Relaxed structures: phosphorene on Bi2Te3

In the stack, the two sheets are strained by up to about 3% to share a cell.

The stack (Bi22P48Te33), relaxed in r2SCAN+rVV10:
103
Lattice="11.4182 0 0 0.5103 15.8742 0 0 0 27.1365" pbc="T T F"
Te 11.394 0.003 6.996
Te 7.289 1.446 6.995
Te 3.182 2.891 6.996
Te 10.495 4.333 6.996
Te 6.389 5.776 6.996
Te 2.283 7.219 6.995
Te 9.596 8.662 6.995
Te 5.491 10.105 6.996
Te 1.386 11.547 6.996
Te 8.699 12.991 6.996
Te 4.592 14.433 6.995
Bi 2.438 0.48 8.718
Bi 9.749 1.924 8.717
Bi 5.644 3.367 8.718
Bi 1.54 4.809 8.717
Bi 8.852 6.252 8.717
Bi 4.745 7.695 8.717
Bi 0.642 9.139 8.717
Bi 7.954 10.581 8.717
Bi 3.846 12.025 8.715
Bi 11.158 13.469 8.717
Bi 7.053 14.913 8.718
Te 4.877 0.96 10.775
Te 0.771 2.405 10.779
Te 8.083 3.845 10.776
Te 3.975 5.29 10.776
Te 11.288 6.732 10.779
Te 7.184 8.179 10.778
Te 3.076 9.619 10.776
Te 10.39 11.064 10.778
Te 6.284 12.508 10.781
Te 2.181 13.953 10.777
Te 9.491 15.392 10.777
Bi 0 0.003 12.829
Bi 7.313 1.447 12.834
Bi 3.206 2.894 12.831
Bi 10.516 4.334 12.839
Bi 6.414 5.777 12.84
Bi 2.308 7.22 12.842
Bi 9.616 8.657 12.836
Bi 5.511 10.098 12.837
Bi 1.408 11.541 12.836
Bi 8.718 12.988 12.832
Bi 4.615 14.429 12.833
Te 2.455 0.481 14.554
Te 9.772 1.916 14.564
Te 5.675 3.371 14.563
Te 1.565 4.799 14.564
Te 8.871 6.252 14.571
Te 4.769 7.69 14.572
Te 0.666 9.143 14.568
Te 7.97 10.577 14.558
Te 3.869 12.023 14.564
Te 11.188 13.464 14.555
Te 7.082 14.906 14.558
P 8.529 0.391 18.039
P 2.639 2.59 18.041
P 8.349 2.592 18.039
P 4.625 5.234 18.037
P 6.797 5.686 18.039
P 6.621 7.883 18.043
P 3.072 8.332 18.048
P 8.79 8.336 18.044
P 2.892 10.528 18.043
P 5.067 10.979 18.039
P 10.773 10.979 18.045
P 4.885 13.179 18.046
P 1.343 13.623 18.042
P 7.056 13.62 18.048
P 1.163 15.821 18.04
P 2.83 0.39 18.067
P 4.808 3.034 18.064
P 10.525 3.041 18.052
P 10.343 5.237 18.051
P 1.092 5.687 18.072
P 0.904 7.879 18.063
P 8.606 10.533 18.074
P 10.585 13.176 18.065
P 6.866 15.824 18.052
P 5.676 0.394 20.149
P 11.384 0.396 20.131
P 11.205 2.59 20.142
P 1.952 3.04 20.133
P 7.664 3.041 20.134
P 7.485 5.234 20.132
P 3.943 5.685 20.132
P 9.649 5.689 20.136
P 3.767 7.879 20.135
P 9.474 7.881 20.134
P 5.93 8.334 20.134
P 11.639 8.334 20.147
P 5.752 10.528 20.133
P 11.465 10.527 20.132
P 2.211 10.979 20.136
P 2.032 13.173 20.133
P 7.74 13.175 20.142
P 4.197 13.624 20.14
P 9.729 15.818 20.132
P 5.498 2.589 20.153
P 1.779 5.233 20.154
P 7.918 10.981 20.16
P 9.908 13.623 20.155
P 4.019 15.82 20.159
